Relaxed structures: C2/m As2Te3(100) on R-3m RbErS2(0001)

2 cells of As2Te3(100) on 6 of RbErS2(0001), with [010] along [11-20]; the film is strained by +3.7% and −0.6% in the plane and −0.5% along its normal. The learned potential PET-MAD placed the film on the substrate, for up to three pairs of terminations. DFT then relaxed up to 6 Å on each side of the interface, with the rest of the substrate held and the rest of the film rigid, and the same atoms of each slab alone.

The interface (32 As, 18 Er, 18 Rb, 36 S and 48 Te atoms), relaxed in r2SCAN+rVV10:
152
Lattice="-1.9996 3.4635 0 -17.9968 -10.3904 0 0 0 67.2" pbc="T T F"
Rb -16.019 -6.94 7.224
Rb -10.021 -3.477 7.224
Rb -4.022 -0.013 7.224
S -17.998 -8.079 9.307
S -14.004 -8.083 9.287
S -11.999 -4.616 9.307
S -8.005 -4.62 9.287
S -6 -1.153 9.307
S -2.006 -1.156 9.287
Er -16.018 -9.246 10.8
Er -13.988 -5.767 10.766
Er -10.019 -5.783 10.8
Er -7.989 -2.304 10.766
Er -4.021 -2.319 10.8
Er -1.99 1.16 10.766
S -15.988 -6.919 12.286
S -12.013 -6.933 12.286
S -9.989 -3.455 12.286
S -6.014 -3.469 12.286
S -3.99 0.008 12.286
S -0.015 -0.006 12.286
Rb -17.997 -8.081 14.604
Rb -13.997 -8.081 14.604
Rb -11.998 -4.618 14.604
Rb -7.999 -4.618 14.604
Rb -5.999 -1.154 14.604
Rb -2 -1.154 14.604
S -15.997 -9.236 16.948
S -13.998 -5.772 16.948
S -9.998 -5.772 16.948
S -7.999 -2.309 16.948
S -3.999 -2.309 16.948
S -2 1.155 16.948
Er -15.997 -6.927 18.408
Er -11.998 -6.927 18.408
Er -9.998 -3.463 18.408
Er -5.999 -3.463 18.408
Er -3.999 0 18.408
Er 0 0 18.408
S -17.997 -8.081 19.869
S -13.997 -8.081 19.869
S -11.998 -4.618 19.869
S -7.999 -4.618 19.869
S -5.999 -1.154 19.869
S -2 -1.154 19.869
Rb -15.997 -9.236 22.212
Rb -13.998 -5.772 22.212
Rb -9.998 -5.772 22.212
Rb -7.999 -2.309 22.212
Rb -3.999 -2.309 22.212
Rb -2 1.155 22.212
S -15.991 -6.922 24.519
S -4.031 -0.017 24.543
S -0.01 -0.004 24.482
S -11.983 -6.917 24.575
S -10.02 -3.475 24.592
S -5.998 -3.461 24.584
Er -18.02 -8.093 25.944
Er -13.988 -8.074 26.012
Er -1.992 -1.149 25.976
Er -12.034 -4.638 26.09
Er -7.994 -4.614 26.052
Er -6.022 -1.166 26.079
S -16.038 -9.257 27.379
S -1.979 1.168 27.391
S -14.051 -5.802 27.487
S -10.008 -5.777 27.52
S -8.011 -2.315 27.509
S -3.972 -2.291 27.49
Rb -16.222 -7.052 29.522
Rb -3.847 0.093 29.55
Rb -10.012 -3.47 29.649
Te -4.95 -2.836 31.799
Te -13.526 -7.791 31.921
As -4.739 -0.405 33.007
Te -17.558 -7.806 33.228
As -13.405 -5.412 33.198
Te -8.699 -2.688 33.232
As -15.144 -8.722 34.379
As -6.291 -3.608 34.391
Te -1.417 -0.794 34.537
Te -10.448 -6.01 34.59
Te -5.646 -0.927 35.388
Te -14.516 -6.05 35.494
As -18.8 -8.524 35.608
As -9.867 -3.366 35.666
Te -16.368 -9.425 36.737
Te -7.426 -4.263 36.783
As -11.525 -6.635 36.924
As -2.467 -1.405 36.868
Te -11.28 -4.185 38.108
Te -2.282 1.01 38.108
Te -15.208 -6.402 39.08
Te -6.21 -1.206 39.08
As -12.992 -7.457 40.287
As -3.994 -2.262 40.287
Te -17.152 -9.862 40.471
Te -8.154 -4.667 40.471
As -16.69 -7.295 41.583
As -7.691 -2.1 41.583
Te -11.957 -4.566 41.826
Te -2.959 0.629 41.826
Te -14.046 -8.064 42.625
Te -5.047 -2.869 42.625
As -9.323 -5.333 42.873
As -0.325 -0.137 42.873
Te -17.854 -7.958 43.983
Te -8.856 -2.763 43.983
As -13.026 -5.164 44.156
As -4.028 0.031 44.156
Te -10.812 -6.223 45.374
Te -1.813 -1.028 45.374
Te -14.74 -8.44 46.346
Te -5.742 -3.245 46.346
As -14.523 -6.032 47.553
As -5.525 -0.837 47.553
Te -18.684 -8.437 47.737
Te -9.685 -3.242 47.737
As -16.221 -9.334 48.849
As -7.223 -4.139 48.849
Te -11.489 -6.605 49.092
Te -2.49 -1.409 49.092
Te -15.577 -6.639 49.891
Te -6.579 -1.444 49.891
As -10.854 -3.908 50.139
As -1.856 1.288 50.139
Te -17.386 -9.997 51.249
Te -8.387 -4.802 51.249
As -12.558 -7.203 51.422
As -3.559 -2.008 51.422
Te -12.343 -4.798 52.639
Te -3.345 0.397 52.639
Te -16.271 -7.015 53.612
Te -7.273 -1.82 53.612
As -14.055 -8.071 54.819
As -5.057 -2.876 54.819
Te -9.199 -5.258 54.986
Te -0.201 -0.063 54.986
As -17.743 -7.875 56.126
As -8.745 -2.68 56.126
Te -12.978 -5.133 56.385
Te -3.98 0.062 56.385
Te -15.114 -8.672 57.148
Te -6.115 -3.477 57.148
As -10.314 -5.899 57.39
As -1.316 -0.704 57.39
Te -18.866 -8.531 58.541
Te -9.867 -3.336 58.541
As -13.937 -5.693 58.758
As -4.939 -0.498 58.758
Te -11.751 -6.738 59.96
Te -2.752 -1.543 59.96

The strained slab of C2/m As2Te3(100) alone (32 As and 48 Te atoms), relaxed in r2SCAN+rVV10:
80
Lattice="-1.9996 3.4635 0 -17.9968 -10.3904 0 0 0 43.2" pbc="T T F"
Te -13.838 -7.965 7.56
Te -4.84 -2.77 7.557
As -13.625 -5.533 8.738
As -4.628 -0.339 8.737
Te -17.664 -7.864 8.953
Te -8.665 -2.667 8.953
As -15.247 -8.778 10.096
As -6.247 -3.581 10.094
Te -10.438 -6.001 10.28
Te -1.44 -0.807 10.28
Te -14.585 -6.089 11.103
Te -5.587 -0.892 11.103
As -18.838 -8.544 11.343
As -9.84 -3.347 11.343
Te -16.402 -9.443 12.478
Te -7.403 -4.246 12.475
As -11.508 -6.625 12.595
As -2.51 -1.43 12.596
Te -11.316 -4.207 13.841
Te -2.318 0.988 13.841
Te -15.245 -6.424 14.814
Te -6.246 -1.228 14.814
As -13.028 -7.479 16.021
As -4.03 -2.284 16.021
Te -17.189 -9.884 16.205
Te -8.191 -4.689 16.205
As -16.726 -7.317 17.317
As -7.728 -2.122 17.317
Te -11.993 -4.588 17.56
Te -2.995 0.607 17.56
Te -14.082 -8.086 18.359
Te -5.084 -2.891 18.359
As -9.359 -5.355 18.607
As -0.361 -0.159 18.607
Te -17.89 -7.98 19.717
Te -8.892 -2.785 19.717
As -13.063 -5.186 19.89
As -4.064 0.009 19.89
Te -10.848 -6.245 21.107
Te -1.85 -1.05 21.107
Te -14.776 -8.462 22.08
Te -5.778 -3.267 22.08
As -14.56 -6.054 23.287
As -5.561 -0.859 23.287
Te -18.72 -8.459 23.471
Te -9.722 -3.264 23.471
As -16.258 -9.356 24.583
As -7.259 -4.161 24.583
Te -11.525 -6.627 24.826
Te -2.527 -1.431 24.826
Te -15.614 -6.661 25.625
Te -6.615 -1.466 25.625
As -10.891 -3.93 25.873
As -1.892 1.266 25.873
Te -17.422 -10.019 26.983
Te -8.424 -4.824 26.983
As -12.594 -7.225 27.156
As -3.596 -2.03 27.156
Te -12.379 -4.82 28.373
Te -3.381 0.375 28.373
Te -16.308 -7.037 29.346
Te -7.309 -1.842 29.346
As -14.091 -8.093 30.552
As -5.093 -2.898 30.552
Te -9.236 -5.28 30.72
Te -0.237 -0.085 30.72
As -17.78 -7.897 31.86
As -8.781 -2.702 31.86
Te -13.014 -5.155 32.118
Te -4.016 0.04 32.118
Te -15.15 -8.694 32.882
Te -6.152 -3.499 32.882
As -10.351 -5.921 33.123
As -1.352 -0.726 33.123
Te -18.902 -8.553 34.275
Te -9.904 -3.358 34.275
As -13.973 -5.715 34.491
As -4.975 -0.52 34.491
Te -11.787 -6.76 35.694
Te -2.789 -1.565 35.694
